Relaxed structures: Sc2FeC2

Films of Sc2FeC2 were cut with (001) or (010) faces. Each has the bulk's composition, and bare surfaces. Indices refer to the conventional cell of the ordered crystal (C2/m). The in-plane lattice was held at the bulk's, and all atoms relaxed.

Sc2FeC2 (C2/m), spin-polarized, relaxed in r2SCAN:
{"group": "C2/m", "cell": {"a": 10.259, "b": 4.676, "c": 6.294, "beta": 118.67}, "sites": [["C", "4i", 0.0168, 0.5, 0.283], ["C", "4i", 0.1805, 0, 0.1036], ["Fe", "4i", 0.132, 0.5, 0.6263], ["Sc", "4i", 0.031, 0, 0.2646], ["Sc", "4i", 0.178, 0.5, 0.104]]}

The (001) surface of Sc2FeC2 (C2/m), 10.8 Å film, spin-polarized, relaxed in r2SCAN:
20
Lattice="4.6758 0 0 -2.3379 5.1297 0 0 0 22.7034" pbc="T T F"
C 2.338 3.719 6.589
Sc 0 3.794 6.652
C 2.338 0.659 7.401
Sc 0 0.504 7.504
Fe 2.338 2.449 7.805
Fe 2.338 0.568 9.32
C 2.338 2.376 9.711
Sc 0 2.597 9.869
C 0 4.602 10.794
Sc 2.338 4.579 10.808
C 0 1.562 11.91
Sc 2.338 1.585 11.895
Sc 0 3.567 12.835
C 2.338 3.788 12.992
Fe 0 0.466 13.384
Fe 2.338 3.715 14.898
Sc 2.338 0.53 15.2
C 0 0.375 15.303
Sc 0 2.37 16.051
C 2.338 2.444 16.114

The (001) surface of Sc2FeC2 (C2/m), 10.8 Å film, spin-polarized, relaxed in PBEsol:
20
Lattice="4.6058 0 0 -2.3029 5.071 0 0 0 22.7034" pbc="T T F"
C 2.303 3.619 6.639
Sc 0 3.647 6.667
C 2.303 0.554 7.47
Sc 0 0.409 7.635
Fe 2.303 2.342 7.841
Fe 2.303 0.541 9.361
C 2.303 2.328 9.719
Sc 0 2.559 9.85
C 0 4.54 10.813
Sc 2.303 4.511 10.824
C 0 1.554 11.891
Sc 2.303 1.582 11.879
Sc 0 3.534 12.854
C 2.303 3.765 12.984
Fe 0 0.481 13.342
Fe 2.303 3.751 14.862
Sc 2.303 0.614 15.068
C 0 0.468 15.233
Sc 0 2.446 16.036
C 2.303 2.474 16.064

The (010) surface of Sc2FeC2 (C2/m), 9.2 Å film, spin-polarized, relaxed in r2SCAN:
40
Lattice="9.105 -0.0584 0 -0.9076 6.228 0 0 0 19.9089" pbc="T T F"
C 2.527 2.56 6.423
C 5.671 3.61 6.423
Sc 1.511 0.447 6.524
C 8.708 1.605 6.463
Sc 4.576 1.685 6.499
Fe 7.449 3.037 6.535
Fe 0.748 3.133 6.535
Sc 3.622 4.484 6.499
C -0.511 4.564 6.463
Sc 6.686 5.723 6.524
Fe 5.751 -0.003 8.769
C 1.567 0.477 8.777
C 4.497 1.44 8.763
Sc 8.596 1.407 8.81
Sc 2.535 2.637 8.79
Sc 5.662 3.532 8.79
C 3.7 4.729 8.763
Sc -0.399 4.763 8.81
C 6.631 5.692 8.777
Fe 2.447 6.173 8.769
Sc 1.564 0.448 11.119
Sc 4.608 1.62 11.099
C 8.706 1.586 11.146
C 2.532 2.607 11.132
Fe 7.453 3.03 11.14
Fe 0.744 3.14 11.14
C 5.666 3.562 11.132
Sc 3.59 4.55 11.099
C -0.509 4.584 11.146
Sc 6.634 5.722 11.119
Fe 5.754 -0.01 13.373
Sc 8.628 1.341 13.41
C 4.495 1.421 13.446
Sc 2.587 2.638 13.385
Sc 5.61 3.532 13.385
C 3.702 4.748 13.446
Sc -0.431 4.828 13.41
Fe 2.443 6.18 13.373
C 1.572 0.525 13.486
C 6.626 5.645 13.486

The (010) surface of Sc2FeC2 (C2/m), 9.2 Å film, spin-polarized, relaxed in PBEsol:
40
Lattice="8.9182 0 0 -0.8495 6.1446 0 0 0 19.9089" pbc="T T F"
Sc 4.55 1.658 6.537
C 8.541 1.683 6.508
C 2.487 2.534 6.45
C 5.581 3.611 6.45
C -0.473 4.462 6.508
Sc 3.519 4.487 6.537
Sc 1.514 0.423 6.578
Fe 0.763 3.08 6.628
Fe 7.306 3.065 6.628
Sc 6.555 5.722 6.578
Fe 5.633 0.029 8.734
Fe 2.435 6.116 8.734
C 1.523 0.473 8.805
C 4.413 1.422 8.776
Sc 8.416 1.486 8.817
Sc 2.492 2.635 8.805
Sc 5.576 3.51 8.805
Sc -0.347 4.659 8.817
C 3.655 4.722 8.776
C 6.545 5.671 8.805
Sc 1.542 0.437 11.104
Sc 4.536 1.587 11.092
C 8.539 1.65 11.133
C 2.511 2.599 11.104
C 5.558 3.546 11.104
C -0.471 4.495 11.133
Sc 3.532 4.558 11.092
Sc 6.527 5.707 11.104
Fe 7.319 3.044 11.175
Fe 0.75 3.101 11.175
Fe 5.647 0.008 13.281
Sc 2.52 2.65 13.331
Sc 5.548 3.495 13.331
Fe 2.422 6.137 13.281
C 4.411 1.389 13.4
Sc 8.403 1.415 13.372
Sc -0.334 4.73 13.372
C 3.658 4.755 13.4
C 1.547 0.539 13.459
C 6.522 5.606 13.459
